Relaxed structures from a DFT study of SiIN(C(CH3)(NCH3))(CH3) adsorbed on Ru/Si-terminated CsCl-type RuSi(110)

They can include metastable forms and reference structures, such as a clean host or a free molecule. Learned potentials proposed many of the starting structures, and made any amorphous part.

A slab (C4H9IN2Ru32Si33), relaxed in rev-vdW-DF2 with the first 32 atoms held:
81
Lattice="10.1525 0 0 -3.3842 9.5719 0 0 0 25" pbc="T T F"
Ru 0.846 1.196 6
Si 3.384 1.196 6
Ru 5.922 1.196 6
Si 8.46 1.196 6
Si 0 3.59 6
Ru 2.538 3.59 6
Si 5.076 3.59 6
Ru 7.614 3.59 6
Ru -0.846 5.982 6
Si 1.692 5.982 6
Ru 4.23 5.982 6
Si 6.768 5.982 6
Si -1.692 8.375 6
Ru 0.846 8.375 6
Si 3.384 8.375 6
Ru 5.922 8.375 6
Si 0 0 8.072
Ru 2.538 0 8.072
Si 5.076 0 8.072
Ru 7.614 0 8.072
Ru -0.846 2.393 8.072
Si 1.692 2.393 8.072
Ru 4.23 2.393 8.072
Si 6.768 2.393 8.072
Si -1.692 4.786 8.072
Ru 0.846 4.786 8.072
Si 3.384 4.786 8.072
Ru 5.922 4.786 8.072
Ru -2.538 7.179 8.072
Si 0 7.179 8.072
Ru 2.538 7.179 8.072
Si 5.076 7.179 8.072
Ru 0.84 1.207 10.088
Ru 5.937 1.204 10.067
Ru 2.536 3.592 10.087
Si 5.093 3.554 10.149
Ru 7.635 3.603 10.067
Ru 4.202 6.01 10.118
Ru 0.866 8.368 10.087
Si 3.395 8.416 10.131
Ru 5.922 8.388 10.066
Si 3.39 1.175 10.152
Si 8.462 1.209 10.159
Si 0.02 3.575 10.208
Si 1.68 5.963 10.229
Si 6.753 5.986 10.173
Si -1.724 8.37 10.217
Ru -0.808 5.976 10.275
Ru 2.539 0.025 12.101
Ru 7.618 0.018 12.098
Ru 4.244 2.3 12.113
Ru 9.269 2.391 12.131
Ru 5.907 4.728 12.075
Si 3.477 4.645 12.168
Ru 2.51 7.209 12.184
Si 5.019 7.184 12.217
Ru 7.442 7.186 12.153
Si 1.676 2.324 12.322
Si 6.742 2.373 12.287
Ru 1.036 4.666 12.287
Si 8.462 4.739 12.285
Si 1.681 9.528 12.31
Si -3.377 9.567 12.268
Si 0.011 7.31 12.366
N -1.796 5.907 13.749
Si 2.199 6.024 14.096
C -0.493 6.495 14.104
N 0.525 5.413 14.35
H 6.583 5.01 14.463
C 7.414 5.619 14.858
H -0.664 3.797 15.024
H -1.356 8.233 15.052
H 6.981 6.551 15.249
C -0.575 7.484 15.258
H 1.054 3.695 15.447
C 0.205 4.383 15.357
H 0.382 8.021 15.356
H 7.887 5.062 15.681
I 3.553 5.291 16.069
H -0.799 6.999 16.222
H 0.009 4.834 16.343

A slab (C4H9IN2Ru32Si33), relaxed in rev-vdW-DF2 with the first 32 atoms held:
81
Lattice="10.1525 0 0 -3.3842 9.5719 0 0 0 25" pbc="T T F"
Ru 0.846 1.196 6
Si 3.384 1.196 6
Ru 5.922 1.196 6
Si 8.46 1.196 6
Si 0 3.59 6
Ru 2.538 3.59 6
Si 5.076 3.59 6
Ru 7.614 3.59 6
Ru -0.846 5.982 6
Si 1.692 5.982 6
Ru 4.23 5.982 6
Si 6.768 5.982 6
Si -1.692 8.375 6
Ru 0.846 8.375 6
Si 3.384 8.375 6
Ru 5.922 8.375 6
Si 0 0 8.072
Ru 2.538 0 8.072
Si 5.076 0 8.072
Ru 7.614 0 8.072
Ru -0.846 2.393 8.072
Si 1.692 2.393 8.072
Ru 4.23 2.393 8.072
Si 6.768 2.393 8.072
Si -1.692 4.786 8.072
Ru 0.846 4.786 8.072
Si 3.384 4.786 8.072
Ru 5.922 4.786 8.072
Ru -2.538 7.179 8.072
Si 0 7.179 8.072
Ru 2.538 7.179 8.072
Si 5.076 7.179 8.072
Ru 5.908 1.17 10.033
Ru 0.846 1.199 10.095
Ru 2.565 3.581 10.097
Ru 7.616 3.626 10.062
Ru -0.854 6.01 10.117
Ru 4.247 5.978 10.106
Ru 0.835 8.373 10.098
Ru 5.943 8.378 10.132
Si 3.385 1.194 10.195
Si 8.429 1.23 10.205
Si 5.085 3.523 10.161
Si 0.016 3.579 10.172
Si 1.7 5.993 10.179
Si 6.762 5.989 10.216
Si -1.674 8.399 10.168
Si 3.38 8.386 10.185
Ru 7.581 0.084 12.14
Ru 4.303 2.367 12.142
Ru 9.294 2.399 12.132
Si -1.622 4.723 12.146
Ru 0.896 4.779 12.113
Ru 2.519 7.198 12.131
Ru -0.871 9.565 12.136
Si 5.087 0.021 12.235
Ru 5.892 4.778 12.185
Ru 7.597 7.115 12.242
Si 5.012 7.274 12.215
Si 1.724 2.4 12.272
Si 3.399 4.803 12.279
Si -0.014 7.165 12.294
Si 6.753 9.544 12.3
Si 6.875 2.631 12.952
Si 6.846 5.751 14.089
N 7.095 2.625 14.839
H 5.749 1.033 14.992
N 8.032 4.761 15.106
H -1.109 6.581 15.309
H 7.423 0.571 15.373
C 6.671 1.372 15.484
C 7.852 3.487 15.524
H -0.102 5.162 15.645
C -1.107 5.589 15.781
I 5.51 6.713 16.055
H 6.445 1.533 16.546
H -0.48 3.251 16.604
C 8.602 3.039 16.746
H 8.496 1.967 16.927
H -1.325 5.715 16.852
H 8.278 3.592 17.641

A slab (C4H9IN2Ru32Si33), relaxed in rev-vdW-DF2 with the first 32 atoms held:
81
Lattice="10.1525 0 0 -3.3842 9.5719 0 0 0 25" pbc="T T F"
Ru 0.846 1.196 6
Si 3.384 1.196 6
Ru 5.922 1.196 6
Si 8.46 1.196 6
Si 0 3.59 6
Ru 2.538 3.59 6
Si 5.076 3.59 6
Ru 7.614 3.59 6
Ru -0.846 5.982 6
Si 1.692 5.982 6
Ru 4.23 5.982 6
Si 6.768 5.982 6
Si -1.692 8.375 6
Ru 0.846 8.375 6
Si 3.384 8.375 6
Ru 5.922 8.375 6
Si 0 0 8.072
Ru 2.538 0 8.072
Si 5.076 0 8.072
Ru 7.614 0 8.072
Ru -0.846 2.393 8.072
Si 1.692 2.393 8.072
Ru 4.23 2.393 8.072
Si 6.768 2.393 8.072
Si -1.692 4.786 8.072
Ru 0.846 4.786 8.072
Si 3.384 4.786 8.072
Ru 5.922 4.786 8.072
Ru -2.538 7.179 8.072
Si 0 7.179 8.072
Ru 2.538 7.179 8.072
Si 5.076 7.179 8.072
Ru 0.851 1.191 10.089
Ru 5.891 1.213 10.106
Ru 2.523 3.596 10.123
Ru 7.6 3.603 10.116
Ru -0.794 5.941 10.133
Ru 4.244 5.974 10.108
Si 6.784 6.01 10.148
Ru 0.824 8.37 10.078
Ru 5.928 8.376 10.081
Si 3.362 1.158 10.153
Si 8.467 1.188 10.165
Si 0.009 3.583 10.209
Si 5.066 3.598 10.218
Si 1.703 5.986 10.204
Si -1.694 8.372 10.182
Si 3.385 8.388 10.155
Ru 9.316 2.357 12.118
Ru 7.608 7.168 12.109
Ru 2.534 7.26 12.102
Ru -0.847 9.558 12.13
Ru 4.236 9.56 12.113
Si 6.812 2.339 12.21
Si 1.717 2.37 12.195
Ru 4.221 2.411 12.198
Ru 5.898 4.758 12.213
Si 8.431 4.778 12.225
Si 0.004 7.19 12.245
Si 5.088 0.064 12.339
Ru 0.864 4.785 12.286
Si 5.079 7.169 12.267
Si 6.753 9.547 12.294
Si 3.345 4.939 12.406
Si 4.876 3.658 14.075
N 1.09 4.443 14.435
N 3.422 4.796 14.539
H -0.528 3.119 14.752
H -0.92 4.845 14.871
H 4.784 6.374 14.897
C -0.161 4.093 15.124
C 2.191 4.325 15.107
H 3.061 6.814 15.129
C 3.816 6.028 15.285
I 6.093 3.103 16.241
H -0.055 4.05 16.215
H 3.927 5.809 16.358
H 1.773 2.779 16.54
C 2.27 3.759 16.501
H 3.315 3.628 16.8
H 1.777 4.413 17.237

A slab (C4H9IN2Ru32Si33), relaxed in rev-vdW-DF2 with the first 32 atoms held:
81
Lattice="10.1525 0 0 -3.3842 9.5719 0 0 0 25" pbc="T T F"
Ru 0.846 1.196 6
Si 3.384 1.196 6
Ru 5.922 1.196 6
Si 8.46 1.196 6
Si 0 3.59 6
Ru 2.538 3.59 6
Si 5.076 3.59 6
Ru 7.614 3.59 6
Ru -0.846 5.982 6
Si 1.692 5.982 6
Ru 4.23 5.982 6
Si 6.768 5.982 6
Si -1.692 8.375 6
Ru 0.846 8.375 6
Si 3.384 8.375 6
Ru 5.922 8.375 6
Si 0 0 8.072
Ru 2.538 0 8.072
Si 5.076 0 8.072
Ru 7.614 0 8.072
Ru -0.846 2.393 8.072
Si 1.692 2.393 8.072
Ru 4.23 2.393 8.072
Si 6.768 2.393 8.072
Si -1.692 4.786 8.072
Ru 0.846 4.786 8.072
Si 3.384 4.786 8.072
Ru 5.922 4.786 8.072
Ru -2.538 7.179 8.072
Si 0 7.179 8.072
Ru 2.538 7.179 8.072
Si 5.076 7.179 8.072
Ru 0.793 1.238 10.133
Si 3.368 1.169 10.147
Ru 5.908 1.205 10.108
Ru 2.552 3.576 10.116
Ru 7.629 3.583 10.123
Ru -0.851 5.988 10.089
Ru 4.261 5.966 10.106
Ru 0.84 8.375 10.081
Ru 5.944 8.381 10.078
Si 8.449 1.193 10.205
Si -0.009 3.596 10.209
Si 5.086 3.581 10.218
Si 1.686 5.991 10.165
Si 6.79 6.021 10.153
Si -1.691 8.379 10.182
Si 3.383 8.363 10.155
Ru 2.544 0.011 12.109
Ru 0.837 4.823 12.118
Ru -2.537 7.193 12.13
Ru 2.533 7.192 12.113
Ru 4.235 9.49 12.102
Si 1.721 2.4 12.226
Ru 4.254 2.421 12.213
Si 3.34 4.84 12.209
Ru 5.931 4.768 12.198
Si 8.434 4.809 12.194
Si 6.764 9.562 12.246
Si 5.074 0.01 12.266
Ru 9.288 2.396 12.287
Si 5.064 7.115 12.34
Si 0.016 7.204 12.294
Si 6.807 2.239 12.406
Si 5.276 3.519 14.075
N 9.059 2.744 14.435
N 6.728 2.379 14.54
H 0.516 4.08 14.742
H 5.365 0.802 14.893
H 0.919 2.357 14.875
H 7.088 0.36 15.127
C 7.958 2.851 15.109
C 0.155 3.106 15.122
C 6.332 1.146 15.283
H 0.049 3.158 16.212
I 4.056 4.071 16.24
H 6.22 1.363 16.356
C 7.877 3.404 16.508
H 8.357 4.393 16.553
H 6.831 3.515 16.814
H 8.385 2.753 17.236

A slab (C4H9IN2Ru32Si33), relaxed in rev-vdW-DF2 with the first 32 atoms held:
81
Lattice="10.1525 0 0 -3.3842 9.5719 0 0 0 25" pbc="T T F"
Ru 0.846 1.196 6
Si 3.384 1.196 6
Ru 5.922 1.196 6
Si 8.46 1.196 6
Si 0 3.59 6
Ru 2.538 3.59 6
Si 5.076 3.59 6
Ru 7.614 3.59 6
Ru -0.846 5.982 6
Si 1.692 5.982 6
Ru 4.23 5.982 6
Si 6.768 5.982 6
Si -1.692 8.375 6
Ru 0.846 8.375 6
Si 3.384 8.375 6
Ru 5.922 8.375 6
Si 0 0 8.072
Ru 2.538 0 8.072
Si 5.076 0 8.072
Ru 7.614 0 8.072
Ru -0.846 2.393 8.072
Si 1.692 2.393 8.072
Ru 4.23 2.393 8.072
Si 6.768 2.393 8.072
Si -1.692 4.786 8.072
Ru 0.846 4.786 8.072
Si 3.384 4.786 8.072
Ru 5.922 4.786 8.072
Ru -2.538 7.179 8.072
Si 0 7.179 8.072
Ru 2.538 7.179 8.072
Si 5.076 7.179 8.072
Ru 0.874 1.171 10.111
Ru 5.94 1.182 10.104
Si 8.483 1.224 10.137
Ru 2.535 3.588 10.053
Si 5.085 3.604 10.148
Ru 7.616 3.587 10.08
Ru -0.857 5.971 10.082
Si 1.675 5.955 10.141
Ru 4.179 6.018 10.149
Ru 5.903 8.386 10.105
Si 3.372 1.202 10.195
Si 0.001 3.574 10.153
Si 6.768 5.982 10.161
Ru 0.866 8.34 10.172
Si -1.703 8.39 10.208
Si 3.376 8.371 10.24
Ru -0.844 2.387 12.1
Ru 4.228 2.492 12.084
Ru 0.874 4.734 12.069
Ru 5.936 4.778 12.113
Ru 7.595 7.151 12.117
Si -0.127 7.091 12.201
Si 5.09 7.133 12.239
Ru -0.791 9.563 12.226
Ru 4.263 9.566 12.189
Si 5.092 0.23 12.289
Si 1.715 2.353 12.258
Si 6.786 2.401 12.28
Si 3.411 4.835 12.336
Si 8.455 4.758 12.284
Ru 2.545 7.162 12.329
Si -3.351 9.565 12.294
N 0.753 7.376 13.758
Si 3.268 8.638 14.085
C 0.333 8.774 14.082
N 1.629 9.528 14.257
H 1.057 5.415 14.452
H 4.159 1.823 14.789
C 0.742 6.391 14.86
H 5.923 1.688 15.025
C 4.97 1.148 15.115
H -1.474 8.227 15.11
H -0.269 6.277 15.282
C -0.594 8.863 15.281
H 2.424 0.318 15.403
H 1.452 6.672 15.652
H 4.823 0.857 16.166
H -0.101 8.553 16.221
I 4.078 8.064 16.392
